Relaxed structures: amorphous Al37Hf36Si27 oxynitride with 30% N

A learned potential made each cell by melting and quenching, and DFT then relaxed it at 0 K.

A cell of the glass, with its volume free (Al14Hf14N18O42Si10), relaxed in r2SCAN+rVV10:
98
Lattice="10.613 0 0 0 10.613 0 0 0 10.613" pbc="T T T"
N 0.162 9.17 0.062
O 7.035 6.041 0.327
O 3.995 7.239 0.414
Si 8.14 10.5 0.417
O 6.679 3.173 0.485
O 3.241 4.702 0.528
Hf 6.037 7.774 0.514
Hf 1.959 8.304 0.51
O 6.733 0.648 0.718
O 3.712 2.178 0.736
Al 4.835 3.559 0.66
N 8.172 8.767 0.885
Hf 4.678 0.323 1.147
O 2.624 10.078 1.097
O 9.159 0.96 1.226
Hf 9.384 5.065 1.237
Al 7.741 2.213 1.483
Hf 0.725 0.385 1.699
N 0.656 4.867 1.741
Al 2.118 3.85 1.946
N 5.478 9.149 1.915
O 5.273 4.116 2.274
O 8.765 3.457 2.374
N 9.4 6.777 2.406
O 1.677 7.638 2.352
O 1.549 2.116 2.457
Si 8.81 8.326 2.523
Al 0.521 6.334 2.834
O 9.887 9.564 2.752
O 7.175 1.712 3.072
N 4.359 0.622 3.191
Si 5.04 9.652 3.451
N 2.992 4.123 3.628
O 1.514 10.279 3.676
Si 4.711 4.134 3.76
O 7.761 8.383 3.811
Hf 2.813 1.726 4.082
Al 5.915 1.411 4.216
Hf 8.67 2.556 4.224
O 4.135 8.615 4.211
Al 10.433 10.148 4.343
O 9.958 1.173 4.439
Hf 2.261 8.128 4.35
O 4.738 2.668 4.554
N 0.951 6.351 4.603
O 5.697 5.094 4.681
O 6.062 10.268 4.668
Al 2.281 5.063 5.055
O 0.764 3.746 5.33
O 8.627 4.14 5.447
O 3.303 6.675 5.393
Si 8.245 8.106 5.375
N 9.813 8.804 5.421
O 7.096 2.029 5.503
O 8.438 6.497 5.701
Hf 10.242 5.374 5.939
N 2.476 1.212 6.025
Hf 6.931 4.974 6.197
N 1.854 8.966 6.258
Al 5.821 9.765 6.322
N 7.092 8.493 6.589
Si 0.265 8.604 6.709
N 2.635 4.777 6.904
Si 2.71 10.352 6.946
O 5.462 3.658 7.024
Hf 1.439 2.843 7.07
Al 6.557 2.212 7.163
N 4.206 9.516 7.179
Hf 2.82 6.822 7.311
O 0.488 7.036 7.26
O 6.151 0.558 7.558
N 10.421 1.966 7.925
O 7.725 3.356 7.925
N 10.439 4.715 7.879
O 10.396 9.463 7.912
O 6.925 6.11 7.987
Al 4.029 4.093 8.051
Si 7.157 7.808 8.168
O 2.082 0.16 8.454
Al 9.456 3.351 8.499
O 2.889 2.783 8.602
Al 5.176 10.059 8.649
O 4.135 5.919 8.698
Al 0.295 6.136 8.888
O 8.621 7.954 8.874
Hf 10.584 0.351 9.088
N 6.066 8.566 9.267
O 8.591 0.059 9.512
O 5.109 3.896 9.529
N 1.916 6.772 9.529
Hf 7.008 4.536 9.615
O 4.282 0.361 9.772
Al 2.801 1.428 9.751
O 8.946 3.946 10.116
Si 3.314 6.019 10.151
O 9.91 6.571 10.312
Si 9.407 8.163 10.312
O 1.159 1.301 10.548

A cell of the glass, with its volume free (Al15Hf14N19O44Si11), relaxed in r2SCAN+rVV10:
103
Lattice="10.686 0 0 0 10.686 0 0 0 10.686" pbc="T T T"
Si 8.378 9.192 0.047
Hf 9.742 1.697 0.125
N 6.283 6.064 0.306
O 1.002 7.327 0.301
N 6.681 9.421 0.299
O 3.132 5.708 0.399
O 1.357 0.756 0.637
N 7.884 2.22 0.565
Al 2.675 10.143 0.6
O 4.323 0.188 0.817
O 0.939 4.754 0.881
O 8.784 5.368 0.856
O 5.123 2.731 1.219
O 9.389 8.911 1.305
Si 5.626 9.954 1.469
Si 7.26 5.657 1.624
Al 10.138 4.726 1.89
O 4.802 8.632 1.916
O 2.316 9.066 1.894
N 10.381 2.608 2.012
Al 1.39 1.844 2.081
Hf 0.405 8.233 2.069
O 2.724 2.998 2.222
Hf 6.957 2.138 2.296
Hf 2.365 5.369 2.417
O 6.353 0.237 2.526
Si 4.294 3.256 2.532
O 7.046 4.253 2.49
O 0.275 6.249 2.622
O 4.383 4.847 2.755
O 7.461 6.712 2.845
Si 3.584 8.528 3.047
O 1.627 0.573 3.163
N 2.869 7.024 3.325
O 5.167 2.528 3.724
Si 9.831 2.751 3.651
N 9.729 4.495 3.781
N 8.19 2.287 3.975
N 0.112 8.338 4.101
N 3.72 9.809 4.151
O 5.087 7.724 4.283
O 2.474 4.6 4.387
Si 2.449 0.199 4.484
Hf 7.749 4.427 4.545
Al 6.846 7.141 4.476
O 9.259 10.426 4.467
Hf 10.344 6.453 4.62
O 0.32 2.374 4.709
Hf 4.162 5.939 4.75
O 3.205 1.607 5.021
Al 7.953 0.75 5.081
N 6.119 5.455 5.108
Si 10.491 9.612 5.201
Si 4.828 1.904 5.298
O 8.479 6.549 5.302
Al 5.182 9.329 5.274
O 6.937 8.589 5.54
N 5.957 0.561 5.552
Hf 1.36 3.686 5.737
N 1.35 10.312 5.656
O 0.84 5.761 6.102
N 4.974 3.082 6.488
O 7.922 3.855 6.522
N 8.814 1.306 6.574
O 4.155 6.125 6.759
N 9.902 9.033 6.763
Hf 8.116 8.005 7.143
N 4.461 9.165 7.07
Si 8.976 2.797 7.239
O 10.434 3.561 7.241
Hf 5.924 4.76 7.241
O 2.275 3.255 7.456
Hf 2.371 9.993 7.452
Hf 5.646 0.146 7.637
O 3.652 0.912 7.562
Al 0.742 6.662 7.69
O 2.094 7.885 7.726
Al 3.902 7.556 7.76
O 6.972 6.449 7.866
O 9.643 6.521 7.948
O 7.457 9.858 7.866
Hf 9.456 10.658 7.923
Al 3.957 2.716 8.09
O 0.728 0.501 8.282
Al 0.971 3.755 8.566
O 8.851 2.273 8.851
O 4.581 4.418 8.861
O 7.238 4.224 8.969
N 1.241 5.46 8.962
N 5.745 1.645 9.124
Hf 8.352 5.906 9.373
O 4.705 7.307 9.351
Al 1.737 1.179 9.583
Al 7.211 2.592 9.594
N 8.122 7.912 9.629
O 2.589 10.143 9.57
O 3.162 2.235 9.758
O 0.556 2.615 9.798
Al 4.661 5.642 10.143
O 9.192 10.518 10.069
Al 6.269 7.779 10.2
Al 4.624 1.685 10.532
Si 1.543 5.893 10.504

A cell of the glass, with its volume free (Al14Hf14N18O42Si10), relaxed in r2SCAN+rVV10:
98
Lattice="10.4697 0 0 0 10.4697 0 0 0 10.4697" pbc="T T T"
O 5.398 5.718 0.005
O 3.785 10.119 0.049
Al 7.411 8.314 0.387
N 8.712 1.482 0.467
N 0.872 2.36 0.747
O 9.449 4.404 0.888
N 1.328 8.552 1.025
Al 1.878 6.682 1.068
O 5.996 2.318 1.227
N 3.729 7.143 1.225
Al 3.258 8.938 1.324
Al 7.182 1.019 1.501
Si 10.085 1.471 1.485
Si 4.47 2.79 1.569
O 7.324 9.681 1.748
Hf 8.629 5.986 1.846
O 3.483 1.555 1.987
O 6.79 7.327 2.019
Hf 0.646 4.083 2.142
O 10.379 0.108 2.319
Hf 5.149 5.978 2.418
N 0.869 6.084 2.424
O 7.042 4.866 2.644
Al 0.259 8.865 2.579
N 4.215 4.071 2.664
N 9.165 7.888 2.735
O 9.739 2.445 2.843
O 4.017 9.447 2.751
Si 7.61 8.512 2.919
O 7.399 1.541 3.26
O 9.57 4.822 3.439
Al 3.629 0.533 3.47
N 1.632 3.299 3.768
Hf 8.096 3.487 3.823
O 4.725 7.166 3.987
O 2.009 0.476 4.097
Si 3.125 3.946 4.074
O 0.887 8.347 4.173
O 6.877 8.72 4.304
Hf 10.379 6.532 4.389
N 5.12 0.509 4.454
Hf 0.471 1.706 4.531
Al 4.99 9.054 4.484
O 2.984 5.492 4.562
Si 6.566 1.168 4.727
O 8.417 6.366 4.967
O 3.362 9.136 5.206
Al 1.649 9.549 5.28
N 6.737 2.86 5.367
O 3.815 3.196 5.416
Si 4.087 6.388 5.397
N 9.342 2.968 5.619
N 0.018 0.015 5.735
N 7.636 0.6 5.926
N 5.457 5.529 5.87
Al 5.372 3.776 6.116
Hf 6.926 7.046 6.093
O 0.53 5.967 6.229
O 5.379 8.298 6.213
O 1.512 2.224 6.301
Si 8.004 2.199 6.437
Al 8.901 9.905 6.475
O 3.148 7.025 6.587
Hf 0.273 3.986 6.889
Al 3.73 8.819 6.949
O 8.538 8.233 6.961
O 1.997 9.497 7.146
Al 3.068 2.834 7.154
Hf 0.842 0.659 7.619
O 2.259 4.384 7.571
O 4.876 3.043 7.699
O 7.761 2.47 8.046
O 7.196 6.202 7.956
O 4.55 9.948 8.042
O 9.305 0.13 8.082
Hf 1.956 6.263 8.241
O 0.027 2.492 8.343
O 2.631 1.658 8.447
N 9.818 5.019 8.428
Hf 9.13 6.896 8.455
O 0.481 7.825 8.939
O 3.568 7.284 8.954
Hf 5.951 2.501 9.351
Al 8.377 0.3 9.539
Si 5.176 9.844 9.49
Hf 9.276 3.397 9.625
Al 6.913 5.644 9.592
O 0.991 10.441 9.675
N 6.487 0.488 9.757
O 7.212 3.953 9.857
N 5.772 8.338 10.02
O 1.781 5.668 10.129
Si 0.378 8.997 10.111
Si 4.576 7.124 10.197
O 9.126 9.19 10.239
Hf 2.482 1.397 10.383
O 4.04 2.867 10.412
N 8.228 6.708 10.353

A cell of the glass, with its volume free (Al15Hf14N19O44Si11), relaxed in r2SCAN+rVV10:
103
Lattice="10.7073 0 0 0 10.7073 0 0 0 10.7073" pbc="T T T"
O 6.351 5.047 0.026
O 4.846 7.346 0.001
O 10.628 0.338 0.222
O 1.16 5.141 0.322
N 3.422 1.264 0.432
O 8.916 4.967 1.16
O 8.371 8.9 1.216
N 6.052 2.143 1.285
O 3.451 9.2 1.345
Hf 4.086 3.151 1.353
Hf 7.93 3.159 1.597
N 4.023 5.279 1.556
Al 5.835 5.731 1.623
Hf 10.531 6.088 1.664
O 5.818 10.273 1.659
Al 3.006 0.222 1.934
Si 10.655 0.48 1.865
O 1.613 7.019 2.093
N 9.307 1.568 2.195
N 1.437 1.072 2.42
Si 5.889 0.974 2.505
O 6.1 7.189 2.529
O 6.608 4.44 2.634
Si 9.124 8.758 2.608
N 10.55 9.694 2.645
N 2.71 3.435 2.835
Hf 4.825 8.539 2.949
O 4.32 1.11 3.037
Hf 2.618 5.513 3.132
N 9.714 7.256 3.158
O 0.52 5.053 3.342
Hf 1.428 8.512 3.44
Si 1.784 2.257 3.565
O 2.92 9.918 3.642
O 3.447 7.344 3.74
O 6.865 1.238 3.764
Si 9.403 1.977 3.829
O 8.658 3.49 3.879
O 8.171 9.025 3.946
O 0.237 2.65 4.117
Al 6.708 3.97 4.311
O 5.431 9.804 4.448
Al 3.967 0.267 4.649
Al 10.31 4.306 4.647
O 5.103 3.35 4.651
N 2.687 2.009 5.099
Hf 7.412 10.423 5.099
N 9.043 1.068 5.185
O 2.848 4.928 5.169
Hf 9.509 7.529 5.183
N 0.812 7.96 5.279
Si 3.662 3.462 5.354
N 7.284 4.832 5.721
O 9.864 5.583 5.81
O 5.082 6.398 6.148
O 1.463 10.363 6.242
O 4.023 0.239 6.426
O 10.159 3.203 6.423
O 7.639 7.376 6.371
O 9.123 9.307 6.383
Si 6.588 6.088 6.56
Si 1.546 8.768 6.615
Al 2.419 1.005 6.695
Si 9.472 1.705 6.674
O 3.895 3.754 6.978
Hf 3.342 6.078 7.002
N 3.083 8.119 7.003
N 6.654 10.342 7.033
Hf 8.669 4.464 7.154
O 8.069 2.385 7.449
Al 7.552 8.752 7.638
Hf 4.672 9.336 7.565
Si 9.917 9.677 7.845
N 10.044 0.713 7.898
Al 6.857 1.163 8.05
N 0.552 8.659 8.001
O 6.941 5.471 8.098
O 6.043 7.963 8.236
O 2.578 1.736 8.279
Al 3.984 2.913 8.49
O 1.492 5.787 8.573
O 5.369 1.862 8.708
O 4.332 5.881 8.736
N 8.745 9.208 8.935
O 9.519 4.96 8.985
Al 0.896 7.451 9.293
Al 6.014 6.543 9.431
Al 0.486 4.528 9.505
N 4.363 9.792 9.51
O 7.393 0.739 9.699
O 0.47 2.75 9.74
Hf 9.417 1.376 9.791
Al 2.143 2.08 10.01
N 3.283 3.627 10.045
O 7.727 6.864 10.072
O 2.439 7.743 10.115
Al 8.142 5.113 10.224
O 8.386 3.078 10.368
Hf 3.153 5.67 10.433
Al 8.789 8.196 10.394
Hf 5.431 0.622 10.475
Si 3.781 8.592 10.532
O 10.377 7.35 10.6

A cell of the glass, with its volume free (Al14Hf14N18O42Si10), relaxed in r2SCAN+rVV10:
98
Lattice="10.6115 0 0 0 10.6115 0 0 0 10.6115" pbc="T T T"
O 1.962 5.817 0.436
N 4.933 0.049 0.722
O 10.504 1.55 0.669
O 8.037 3.348 0.665
N 3.848 3.351 0.697
Al 7.418 5.104 0.66
Al 0.178 5.802 0.694
N 7.804 0.515 0.817
Hf 3.856 5.243 0.935
Al 9.568 0.104 0.988
Al 9.831 3.125 1.029
O 8.979 5.758 1.236
O 2.874 7.904 1.322
Hf 3.423 1.569 1.478
Al 4.128 9.201 1.597
O 5.991 5.366 1.656
Hf 6.455 0.178 2.218
O 10.319 9.792 2.276
O 0.626 6.602 2.358
O 2.909 10.212 2.38
Si 2.23 7.006 2.646
O 5.586 8.942 2.603
N 10.371 3.787 2.693
O 1.871 1.856 2.865
O 3.392 5.863 2.853
O 5.157 1.512 3.017
Hf 9.363 5.716 3.268
O 8.374 7.51 3.487
Al 9.252 9.012 3.461
Si 0.804 2.842 3.639
O 7.83 10.047 3.631
Hf 1.392 10.307 3.584
Hf 5.862 5.323 3.673
O 7.739 4.868 3.868
N 2.142 8.01 4.019
O 7.383 1.978 4.209
O 10.528 1.435 4.256
Si 5.762 2.186 4.413
N 5.063 3.711 4.503
Hf 6.597 8.652 4.639
O 5.522 6.945 4.74
N 10.424 9.029 4.882
Al 8.911 1.778 4.982
O 10.593 6.13 5.004
Si 0.81 7.647 5.098
O 2.33 0.321 5.205
N 1.399 3.438 5.169
O 4.859 9.396 5.287
O 5.294 1.391 5.731
Hf 3.739 7.605 5.766
O 3.303 5.704 5.852
Al 0.148 4.554 6.002
O 9.377 3.144 6.074
Hf 3.724 3.846 6.07
O 9.382 0.683 6.448
Hf 1.139 1.591 6.364
O 1.672 7.649 6.449
N 7.658 8.877 6.357
Al 9.404 9.421 6.439
Hf 3.93 0.202 6.579
O 7.367 5.38 6.948
O 2.99 2.121 7.045
O 3.511 8.954 7.296
Al 9.248 2.115 7.607
O 1.586 10.609 7.591
N 4.902 4.05 7.718
N 10.6 4.997 7.75
N 5.451 7.004 7.742
O 10.426 8.685 7.688
Si 6.01 5.269 7.937
Al 6.985 8.195 7.899
Al 1.74 8.766 7.882
N 0.345 2.29 8.259
Hf 8.718 5.644 8.333
O 4.556 0.563 8.508
Si 0.741 3.909 8.817
O 2.687 7.205 8.82
N 8.07 1.844 8.913
O 2.326 4.015 8.922
Si 4.314 7.296 8.983
N 8.241 7.445 8.96
O 6.738 9.943 9.15
Hf 3.873 2.698 9.228
Al 9.751 8.394 9.303
N 7.121 4.713 9.419
Hf 0.979 0.595 9.52
Si 7.999 0.31 9.738
O 1.546 9.206 9.698
Si 5.148 10.255 9.712
Si 7.193 2.99 9.814
O 4.589 8.71 9.788
N 9.534 10.139 9.81
O 5.76 2.374 9.991
O 4.712 6.153 10.044
N 2.626 1.3 10.258
O 10.524 4.221 10.317
O 0.078 7.231 10.266
Al 1.86 7.558 10.361

A cell of the glass, with its volume free (Al15Hf14N19O44Si11), relaxed in r2SCAN+rVV10:
103
Lattice="10.7076 0 0 0 10.7076 0 0 0 10.7076" pbc="T T T"
N 6.059 10.474 0.032
Al 3.982 10.118 0.325
O 1.146 1.41 0.367
O 7.003 3.254 0.545
N 2.145 9.644 0.944
O 10.341 10.22 0.925
O 8.177 0.975 1.062
O 4.517 3.432 1.073
N 0.865 5.32 1.07
Hf 2.76 4.673 1.318
O 3.792 6.385 1.288
O 6.529 6.876 1.294
O 10.318 7.727 1.323
O 9.513 3.286 1.552
O 4.647 8.832 1.566
Al 6.741 0.219 1.654
Al 2.247 1.178 1.825
Hf 10.006 1.424 1.821
Si 5.049 7.255 1.769
Hf 8.072 4.534 1.947
O 3.863 0.487 1.971
Si 0.009 6.318 2.088
O 2.366 2.883 2.354
Hf 0.77 9.184 2.432
O 6.097 1.551 2.682
Al 5.248 3.052 2.73
O 9.324 5.821 2.69
O 6.074 4.625 2.872
N 0.97 0.572 2.961
Al 3.972 9.734 2.977
O 7.001 9.99 3.084
O 0.944 7.022 3.254
O 2.897 5.129 3.441
O 5.127 7.205 3.401
O 2.671 8.717 3.664
Al 2.6 6.863 3.847
O 9.431 1.553 3.925
Al 2.624 3.4 4.011
O 8.203 3.887 4.01
O 8.526 8.149 4.067
Al 6.196 0.522 4.171
N 4.405 3.189 4.434
Hf 6.682 8.422 4.384
O 0.124 9.332 4.487
Hf 5.136 5.393 4.598
N 4.86 9.97 4.569
Si 8.405 2.457 4.839
Hf 0.5 0.605 4.946
O 1.482 2.754 5.159
O 6.774 6.523 5.156
Al 9.827 8.056 5.168
N 6.992 1.691 5.299
N 3.577 6.768 5.402
O 9.956 6.273 5.489
Hf 8.205 5.207 5.682
Hf 3.247 9.184 5.768
O 6.224 4.405 6.122
O 7.127 9.598 6.068
Hf 5.33 2.63 6.215
O 9.073 3.249 6.171
N 2.056 10.685 6.156
N 9.986 0.583 6.801
Al 1.915 3.344 6.787
N 1.709 5.163 6.948
Si 2.834 6.417 6.885
O 9.567 8.393 6.904
O 5.156 0.783 7.076
N 1.891 7.851 7.217
Al 8.76 9.941 7.176
Si 6.048 10.188 7.216
O 3.613 3.064 7.287
O 4.814 8.986 7.337
Hf 0.02 6.286 7.424
Al 1.017 0.301 7.646
O 8.51 5.726 7.634
Hf 9.883 2.417 7.983
O 4.101 6.433 7.966
N 1.27 2.139 8.08
N 7.299 10.346 8.406
Si 4.563 7.846 8.604
N 10.394 4.489 8.745
O 8.007 3.365 8.795
Si 1.635 8.323 8.875
Si 8.741 4.826 9.033
N 0.956 9.881 9.085
Hf 3.106 2.371 9.16
O 5.333 2.581 9.413
N 0.509 7.074 9.418
N 6.007 7.922 9.417
O 9.324 1.296 9.484
O 3.263 8.408 9.463
Si 6.943 9.318 9.791
O 3.431 0.619 9.864
Hf 7.441 1.552 9.927
O 2.444 4.149 10.034
Al 0.888 5.164 9.957
O 5.632 5.19 10.004
O 8.365 8.673 10.229
Al 6.742 6.5 10.304
N 8.475 5.822 10.396
Al 9.583 7.454 10.436
Si 5.602 3.71 10.544
Si 0.992 10.453 10.68
